Relaxed structures from a DFT study of these cases:
- solid Cu(S2CNMe2)2; molecular crystal, 4 formula units per primitive cell
- gaseous Cu(S2CNMe2)2; 4 formula units per primitive cell

They can include metastable forms, forms that only their symmetry keeps from distorting, and reference structures, such as a clean host or a free molecule. Many lattices were held, and may come from another functional.

The crystal (CuC6H12N2S4, net moment 4 μB), relaxed in rev-vdW-DF2 with the lattice free:
{"group": "C2/c", "cell": {"a": 7.819, "b": 19.305, "c": 15.166, "beta": 101.27}, "sites": [["C", "8f", 0.0012, 0.3494, 0.9893], ["C", "8f", 0.0088, 0.2261, 0.475], ["C", "8f", 0.0616, 0.2603, 0.8813], ["C", "8f", 0.18, 0.4891, 0.3715], ["C", "8f", 0.2324, 0.0214, 0.2697], ["C", "8f", 0.2325, 0.3995, 0.2628], ["Cu", "8f", 0.0767, 0.1203, 0.3623], ["H", "8f", 0.0452, 0.4739, 0.3744], ["H", "8f", 0.0536, 0.3766, 0.5738], ["H", "8f", 0.0598, 0.2588, 0.6702], ["H", "8f", 0.0895, 0.3548, 0.4642], ["H", "8f", 0.1282, 0.2101, 0.8836], ["H", "8f", 0.1289, 0.3725, 0.0188], ["H", "8f", 0.1307, 0.1176, 0.7163], ["H", "8f", 0.1471, 0.3012, 0.8639], ["H", "8f", 0.1514, 0.3693, 0.3003], ["H", "8f", 0.1893, 0.39, 0.1903], ["H", "8f", 0.1963, 0.4552, 0.8848], ["H", "8f", 0.2292, 0.0399, 0.5768], ["N", "8f", 0.0207, 0.2761, 0.9691], ["N", "8f", 0.2181, 0.473, 0.2832], ["S", "8f", 0.0007, 0.1394, 0.9994], ["S", "8f", 0.0575, 0.2418, 0.3709], ["S", "8f", 0.1633, 0.0027, 0.3677], ["S", "8f", 0.2277, 0.1089, 0.2444]]}

A free molecule (6 C, 1 Cu, 12 H, 2 N and 4 S atoms, net moment 1 μB), relaxed in rev-vdW-DF2:
25
pbc="F F F"
H 3.029 0.37 -3.575
H 4.22 1.711 -3.543
H 2.789 1.811 -4.615
H 1.978 3.935 -1.642
H 2.143 4.003 -3.427
H 3.599 3.816 -2.401
H -3.599 -3.816 2.401
H -2.143 -4.003 3.427
H -1.978 -3.935 1.642
H -3.029 -0.37 3.575
H -2.789 -1.811 4.615
H -4.22 -1.711 3.543
S 0.696 2.155 -0.475
S 1.419 -0.296 -1.804
S -0.696 -2.155 0.475
S -1.419 0.296 1.804
C 1.609 1.409 -1.725
C -1.609 -1.409 1.725
N 2.402 2.099 -2.565
N -2.402 -2.099 2.565
C 3.152 1.456 -3.635
C 2.535 3.547 -2.502
C -2.535 -3.547 2.502
C -3.152 -1.456 3.635
Cu 0 0 0

A free molecule (6 C, 1 Cu, 12 H, 2 N and 4 S atoms, net moment 1 μB), relaxed in rev-vdW-DF2:
25
pbc="F F F"
H 2.796 1.986 -4.587
H 2.826 0.409 -3.732
H 4.207 1.544 -3.577
H 2.3 3.851 -1.402
H 2.398 4.074 -3.178
H 3.865 3.632 -2.251
H -2.455 -4.031 3.304
H -2.102 -3.907 1.549
H -3.778 -3.683 2.148
H -2.921 -0.382 3.661
H -2.867 -1.923 4.578
H -4.253 -1.573 3.499
S 0.881 2.113 -0.334
S 1.29 -0.268 -1.902
S -0.84 -2.124 0.364
S -1.357 0.287 1.852
C 1.656 1.397 -1.69
C -1.659 -1.396 1.688
N 2.475 2.079 -2.511
N -2.462 -2.082 2.52
C 3.111 1.465 -3.668
C 2.774 3.491 -2.321
C -2.711 -3.509 2.368
C -3.164 -1.45 3.628
Cu -0.008 0.002 -0.006
